Relaxed point defects in HfSnS3 (Pnma)

Each is one defect in a periodic cell, named by the atoms that it adds and removes. Nearby atoms may have rearranged, and its site needn't be the most stable one. Unless it was free, the lattice is the bulk crystal's, which may come from another functional.

Hf in place of one S atom (Hf13S35Sn12, charge -1, atomic moments summing to 0.6 μB), loosely relaxed in r2SCAN+rVV10:
60
Lattice="9.232 3.694 0 0 11.0821 0 0 0 13.8891" pbc="T T T"
S 6.244 4.612 0.059
S 6.224 8.323 0.064
S 6.228 11.978 0.062
Hf 1.409 0.914 0.57
Hf 1.475 4.619 0.725
Hf 1.479 8.291 0.71
S 9.127 6.397 1.506
S 9.091 10.156 1.495
S 9.122 13.887 1.495
Sn 4.139 2.647 2.359
Sn 4.127 10.269 2.355
Sn 4.177 6.458 2.497
S 2.444 4.572 3.015
S 2.445 8.341 3.003
S 7.122 4.644 3.954
S 7.214 8.292 3.984
S 7.159 12.027 3.967
Sn 8.794 13.903 4.606
Sn 8.865 6.428 4.654
Sn 8.862 10.177 4.694
Hf 2.925 11.995 4.808
S 4.414 2.858 5.326
S 4.447 10.102 5.311
S 4.457 6.478 5.47
Hf 6.034 4.571 6.242
Hf 6.03 8.38 6.242
Hf 5.926 12.022 6.199
S 1.616 4.606 6.812
S 1.642 8.331 6.807
S 1.519 0.902 6.888
S 7.589 6.465 6.985
S 7.572 10.201 7.029
S 7.597 13.843 6.98
Hf 3.235 10.236 7.546
Hf 3.199 2.705 7.564
Hf 3.117 6.473 7.647
S 4.732 4.615 8.44
S 4.742 8.305 8.453
S 4.791 12.019 8.489
Sn 0.387 8.366 9.144
Sn 0.37 4.59 9.158
Sn 0.351 0.922 9.564
S 2.106 2.776 9.868
S 2.032 6.473 9.887
S 2.119 10.17 9.862
S 6.797 2.772 10.906
S 6.793 6.45 10.906
S 6.801 10.15 10.878
Sn 5.044 4.606 11.448
Sn 5.048 8.311 11.386
Sn 5.057 11.986 11.416
S 0.167 0.922 12.375
S 0.15 4.595 12.428
S 0.148 8.32 12.42
Hf 7.717 6.513 13.241
Hf 7.808 10.141 13.197
Hf 7.727 13.801 13.24
S 2.998 2.746 13.836
S 3.004 10.168 13.833
S 3.015 6.451 13.858

Hf in place of one S atom (Hf13S35Sn12, charge -3, atomic moments summing to 0.6 μB), loosely relaxed in r2SCAN+rVV10:
60
Lattice="9.232 3.694 0 0 11.0821 0 0 0 13.8891" pbc="T T T"
S 6.331 4.605 0.117
S 6.325 8.326 0.129
S 6.351 12.009 0.127
Hf 1.538 0.886 0.697
Hf 1.559 4.627 0.744
Hf 1.641 8.339 0.737
S 9.201 10.179 1.531
S 9.204 6.445 1.557
S 9.217 13.843 1.554
Sn 4.39 2.832 2.223
Sn 4.304 6.446 2.549
Sn 4.757 10.098 2.478
S 2.712 11.996 2.944
S 2.553 4.566 3.001
S 2.659 8.349 2.989
S 6.704 8.372 3.892
S 6.571 11.982 3.882
S 7.153 4.519 4.026
Sn 8.401 10.269 4.534
Sn 8.915 6.225 4.898
Sn 9.009 14 4.977
Hf 2.386 0.962 5.504
S 4.147 2.795 5.507
S 4.315 6.411 5.52
S 4.026 10.163 5.517
Hf 5.9 4.464 6.233
Hf 5.781 8.457 6.206
Hf 5.708 11.967 6.215
S 7.378 6.526 6.899
S 1.562 4.633 6.955
S 1.556 8.259 6.959
S 7.407 10.187 6.989
S 7.441 13.744 7.045
Hf 3.07 6.454 7.739
Hf 3.195 2.792 7.886
Hf 3.147 10.123 7.906
Sn 0.591 0.956 8.048
S 4.783 4.651 8.515
S 4.75 8.278 8.528
S 4.774 11.988 8.633
Sn 0.285 4.568 9.215
Sn 0.259 8.285 9.206
S 1.86 2.642 9.892
S 1.764 10.3 9.856
S 2.001 6.44 9.986
S 6.871 2.78 10.952
S 6.848 6.468 10.966
S 6.835 10.147 10.962
Sn 5.14 4.61 11.509
Sn 5.115 8.302 11.549
Sn 5.127 12.017 11.49
S 0.222 0.935 12.461
S 0.217 4.608 12.462
S 0.243 8.312 12.456
Hf 7.88 6.467 13.29
Hf 7.899 10.173 13.257
Hf 7.907 13.854 13.265
S 3.075 2.775 13.797
S 3.105 10.17 13.816
S 3.116 6.447 13.866

Hf in place of one Sn atom (Hf13S36Sn11, charge +2), loosely relaxed in r2SCAN+rVV10:
60
Lattice="9.232 3.694 0 0 11.0821 0 0 0 13.8891" pbc="T T T"
S 6.412 4.625 0.004
S 6.331 8.336 0.041
Hf 1.699 0.964 0.713
Hf 1.607 4.632 0.693
Hf 1.651 8.318 0.658
S 0.004 2.758 1.446
S 0.043 10.204 1.426
S 9.227 10.199 1.476
Sn 4.4 10.163 2.197
Sn 4.359 2.828 2.26
Sn 4.339 6.462 2.272
S 2.666 8.348 2.912
S 2.69 12.006 2.94
S 2.605 4.637 2.957
S 6.936 4.573 3.981
S 6.989 8.292 3.993
S 6.998 11.994 3.992
Sn 8.656 6.417 4.639
Sn 8.715 10.143 4.635
Sn 8.674 13.853 4.693
S 4.264 2.709 5.521
S 4.332 6.442 5.487
S 4.296 10.132 5.513
Hf 5.885 4.58 6.256
Hf 5.937 8.264 6.28
Hf 5.928 11.979 6.262
S 1.434 4.55 6.857
S 1.447 8.288 6.887
S 7.443 6.408 7.079
S 7.468 10.132 7.056
S 7.439 13.832 7.08
S 1.209 0.825 7.324
Hf 2.971 6.42 7.648
Hf 2.947 2.721 7.685
Hf 3.013 10.108 7.651
S 4.577 11.969 8.448
S 4.536 4.544 8.463
S 4.566 8.285 8.473
Sn 0.136 4.597 9.212
Sn 0.188 8.181 9.267
Hf 0.372 0.716 9.767
S 1.935 6.391 9.898
S 1.823 2.694 9.987
S 2.008 10.098 10.06
S 7.297 3.018 10.674
S 6.949 6.501 10.822
S 6.815 10.189 10.87
Sn 5.298 12.17 11.343
Sn 5.297 4.605 11.441
Sn 5.113 8.316 11.472
S 0.353 0.997 12.362
S 0.24 4.671 12.405
S 0.279 8.295 12.384
Hf 7.893 6.55 13.203
Hf 7.9 10.201 13.211
Hf 8.001 13.881 13.179
S 3.152 6.46 13.742
S 3.177 10.191 13.699
S 3.164 2.82 13.753
S 6.363 12.117 13.843

Hf in place of one Sn atom (Hf13S36Sn11, charge +1, atomic moments summing to 0.6 μB), relaxed in r2SCAN+rVV10:
60
Lattice="9.232 3.694 0 0 11.0821 0 0 0 13.8891" pbc="T T T"
S 6.305 8.369 0.047
Hf 1.651 0.984 0.678
Hf 1.567 4.651 0.685
Hf 1.62 8.337 0.66
S 9.208 6.475 1.446
S 0.016 10.222 1.425
S 9.201 10.218 1.476
Sn 4.309 2.829 2.304
Sn 4.315 6.479 2.309
Sn 4.342 10.195 2.253
S 2.625 8.356 2.927
S 2.614 12.029 2.943
S 2.568 4.654 2.961
S 6.983 4.564 3.994
S 7.036 8.247 4.033
S 7.043 11.973 3.999
Sn 8.718 6.384 4.695
Sn 8.736 10.1 4.668
Sn 8.715 13.838 4.712
S 4.313 2.703 5.489
S 4.352 6.429 5.478
S 4.334 10.13 5.503
Hf 5.925 4.584 6.266
Hf 5.91 8.285 6.306
Hf 5.949 11.961 6.251
S 1.453 4.548 6.843
S 1.475 8.266 6.893
S 7.47 6.395 7.094
S 7.486 10.124 7.079
S 7.471 13.818 7.088
S 1.24 0.826 7.239
Hf 2.96 2.68 7.631
Hf 3.009 6.396 7.653
Hf 3.013 10.111 7.689
S 4.558 4.51 8.447
S 4.612 11.968 8.449
S 4.598 8.248 8.491
Sn 0.166 4.538 9.194
Sn 0.237 8.16 9.275
Hf 0.445 0.635 9.656
S 1.86 2.639 9.95
S 1.951 6.35 9.902
S 2.085 10.04 10.085
S 7.278 3.041 10.674
S 6.857 6.556 10.856
S 6.812 10.198 10.864
Sn 5.312 12.21 11.252
Sn 5.26 4.624 11.441
Sn 5.049 8.371 11.478
S 0.307 1.028 12.329
S 0.219 4.691 12.4
S 0.265 8.31 12.383
Hf 7.866 6.572 13.2
Hf 7.866 10.226 13.211
Hf 7.988 13.903 13.168
S 3.151 10.205 13.726
S 3.137 2.845 13.769
S 3.132 6.48 13.761
S 6.345 12.143 13.82
S 6.387 4.642 13.887

Sn in place of one S atom (Hf12S35Sn13, charge -2), relaxed in r2SCAN+rVV10:
60
Lattice="9.232 3.694 0 0 11.0821 0 0 0 13.8891" pbc="T T T"
S 6.24 4.606 0.081
S 6.238 8.312 0.092
S 6.238 11.994 0.072
Hf 1.495 0.903 0.663
Hf 1.502 4.597 0.691
Hf 1.525 8.321 0.698
S 9.137 6.452 1.504
S 9.128 10.153 1.487
S 9.14 13.834 1.5
Sn 4.234 2.769 2.447
Sn 4.225 6.453 2.433
Sn 4.317 10.15 2.547
S 2.474 4.606 2.994
S 2.51 8.299 3.008
S 2.515 11.998 2.997
S 6.89 8.292 3.916
S 6.908 11.999 3.899
S 7.289 4.611 4.043
Sn 8.607 10.136 4.459
Sn 8.942 6.516 4.729
Sn 8.979 13.821 4.806
S 4.503 2.849 5.438
S 4.408 10.152 5.423
S 4.428 6.424 5.465
Hf 5.972 8.339 6.215
Hf 6.015 11.981 6.175
Sn 1.509 0.957 6.272
Hf 6.112 4.622 6.254
S 1.577 4.666 6.878
S 1.556 8.262 6.88
S 7.579 6.541 7.005
S 7.546 10.159 6.979
S 7.56 13.796 7.062
Hf 3.147 2.811 7.661
Hf 3.137 6.466 7.669
Hf 3.082 10.141 7.681
S 4.778 4.653 8.444
S 4.73 8.309 8.429
S 4.693 12.003 8.406
Sn 0.493 0.945 9.061
Sn 0.423 4.585 9.273
Sn 0.392 8.314 9.28
S 2.15 2.782 9.947
S 2.102 6.463 9.955
S 2.096 10.156 9.955
S 6.788 2.76 10.917
S 6.787 6.458 10.918
S 6.769 10.142 10.92
Sn 5.062 4.605 11.474
Sn 5.055 8.284 11.531
Sn 5.051 12 11.484
S 0.14 0.919 12.437
S 0.145 4.61 12.424
S 0.157 8.302 12.429
Hf 7.791 6.453 13.24
Hf 7.787 10.157 13.225
Hf 7.798 13.852 13.237
S 3.037 2.762 13.821
S 3.038 6.448 13.825
S 3.05 10.151 13.837

Sn in place of one S atom (Hf12S35Sn13, charge -1, atomic moments summing to 0.6 μB), loosely relaxed in r2SCAN+rVV10:
60
Lattice="9.232 3.694 0 0 11.0821 0 0 0 13.8891" pbc="T T T"
S 6.253 4.605 0.096
S 6.251 8.305 0.097
S 6.252 11.998 0.089
Hf 1.504 0.901 0.675
Hf 1.518 4.598 0.702
Hf 1.531 8.318 0.702
S 9.142 6.45 1.508
S 9.131 10.152 1.485
S 9.142 13.838 1.497
Sn 4.235 2.774 2.417
Sn 4.229 6.443 2.417
Sn 4.302 10.145 2.513
S 2.478 4.605 3.004
S 2.514 8.291 3.007
S 2.514 12.002 3.005
S 6.854 8.305 3.882
S 6.89 12.018 3.909
S 7.24 4.607 3.99
Sn 8.594 10.146 4.428
Sn 8.895 6.528 4.618
Sn 8.92 13.805 4.714
S 4.475 2.825 5.457
S 4.431 6.422 5.461
S 4.362 10.181 5.454
Hf 6.12 4.629 6.221
Hf 5.984 8.329 6.192
Hf 6.024 11.987 6.217
Sn 1.413 0.968 6.272
S 1.571 4.655 6.896
S 1.552 8.261 6.894
S 7.59 6.53 6.976
S 7.548 10.147 6.969
S 7.572 13.812 7.042
Hf 3.188 2.852 7.683
Hf 3.121 6.457 7.663
Hf 3.115 10.093 7.704
S 4.783 4.655 8.437
S 4.729 8.309 8.424
S 4.693 12.002 8.419
Sn 0.521 0.947 9.149
Sn 0.42 4.596 9.305
Sn 0.382 8.303 9.3
S 2.169 2.781 9.966
S 2.106 6.465 9.96
S 2.103 10.154 9.974
S 6.793 2.764 10.913
S 6.793 6.457 10.924
S 6.777 10.141 10.909
Sn 5.076 4.607 11.524
Sn 5.071 11.996 11.522
Sn 5.069 8.289 11.561
S 0.16 0.92 12.423
S 0.159 4.61 12.43
S 0.168 8.302 12.429
Hf 7.8 6.452 13.235
Hf 7.79 10.157 13.212
Hf 7.801 13.848 13.226
S 3.047 2.756 13.824
S 3.046 6.451 13.823
S 3.064 10.154 13.849

Sn in place of one Hf atom (Hf11S36Sn13, charge -2), relaxed in r2SCAN+rVV10:
60
Lattice="9.232 3.694 0 0 11.0821 0 0 0 13.8891" pbc="T T T"
S 6.243 4.661 0.101
S 6.235 8.282 0.077
S 6.183 11.991 0.128
Sn 1.604 0.922 0.664
Hf 1.477 4.599 0.683
Hf 1.474 8.325 0.7
S 9.067 6.549 1.429
S 9.039 13.775 1.447
S 9.075 10.157 1.467
Sn 4.285 2.839 2.31
Sn 4.153 6.481 2.284
Sn 4.274 10.082 2.358
S 2.473 4.622 2.981
S 2.444 8.3 3.005
S 2.766 12.008 3.094
S 7.077 4.645 3.947
S 7.043 12.001 3.94
S 7.115 8.293 3.971
Sn 8.798 13.859 4.402
Sn 8.848 6.453 4.514
Sn 8.806 10.177 4.486
S 4.516 2.785 5.471
S 4.517 6.468 5.471
S 4.525 10.136 5.474
Hf 6.119 4.612 6.286
Hf 6.126 8.307 6.294
Hf 6.097 12.008 6.282
S 1.628 0.926 6.837
S 1.609 4.623 6.865
S 1.609 8.309 6.873
S 7.673 6.458 7.018
S 7.656 10.171 7.017
S 7.664 13.847 6.982
Hf 3.145 2.77 7.6
Hf 3.159 6.467 7.608
Hf 3.14 10.17 7.599
S 4.748 4.617 8.424
S 4.748 8.318 8.427
S 4.742 12.009 8.425
Sn 0.37 0.908 9.426
Sn 0.42 4.621 9.387
Sn 0.428 8.307 9.379
S 2.132 2.76 9.925
S 2.161 6.469 9.932
S 2.15 10.161 9.924
S 6.697 6.483 10.886
S 6.538 2.734 10.963
S 6.614 10.186 10.956
Sn 4.955 8.289 11.602
Sn 4.937 4.658 11.661
Sn 4.855 11.979 11.707
S 0.022 0.881 12.255
S 0.121 4.659 12.352
S 0.085 8.312 12.377
Hf 7.795 6.458 13.141
Hf 7.72 10.153 13.204
Hf 7.729 13.865 13.179
S 3.177 3.031 13.757
S 2.968 6.474 13.773
S 3.193 9.89 13.807

Sn in place of one Hf atom (Hf11S36Sn13, charge -1, atomic moments summing to 0.7 μB), loosely relaxed in r2SCAN+rVV10:
60
Lattice="9.232 3.694 0 0 11.0821 0 0 0 13.8891" pbc="T T T"
S 6.221 4.64 0.104
S 6.222 8.297 0.083
S 6.193 12.005 0.114
Sn 1.554 0.922 0.678
Hf 1.477 4.611 0.695
Hf 1.472 8.315 0.699
S 9.092 6.498 1.451
S 9.085 10.157 1.471
S 9.073 13.819 1.464
Sn 4.268 2.829 2.306
Sn 4.162 6.478 2.342
Sn 4.262 10.096 2.341
S 2.476 4.615 2.988
S 2.453 8.316 2.999
S 2.666 12.006 3.019
S 7.084 4.641 3.945
S 7.058 12.005 3.936
S 7.117 8.292 3.963
Sn 8.802 10.175 4.528
Sn 8.796 13.861 4.471
Sn 8.84 6.452 4.564
S 4.502 2.775 5.456
S 4.506 6.467 5.464
S 4.507 10.144 5.457
Hf 6.112 4.61 6.268
Hf 6.115 8.311 6.273
Hf 6.096 12.005 6.268
S 1.611 0.922 6.855
S 1.605 4.622 6.867
S 1.604 8.311 6.866
S 7.652 6.462 7.028
S 7.647 10.167 7.023
S 7.648 13.845 7
Hf 3.146 2.768 7.604
Hf 3.155 6.469 7.614
Hf 3.143 10.165 7.605
S 4.748 4.617 8.415
S 4.752 8.317 8.419
S 4.746 12.006 8.415
Sn 0.431 8.308 9.344
Sn 0.409 0.909 9.39
Sn 0.428 4.614 9.354
S 2.147 2.764 9.926
S 2.155 6.466 9.929
S 2.159 10.154 9.927
S 6.614 2.749 10.945
S 6.711 6.475 10.899
S 6.658 10.176 10.934
Sn 4.965 4.643 11.621
Sn 4.977 8.301 11.574
Sn 4.911 11.987 11.647
S 0.087 0.904 12.332
S 0.118 4.642 12.381
S 0.097 8.314 12.392
Hf 7.763 6.464 13.166
Hf 7.734 10.158 13.191
Hf 7.729 13.861 13.185
S 3.103 2.914 13.761
S 2.994 6.471 13.793
S 3.108 10.014 13.787
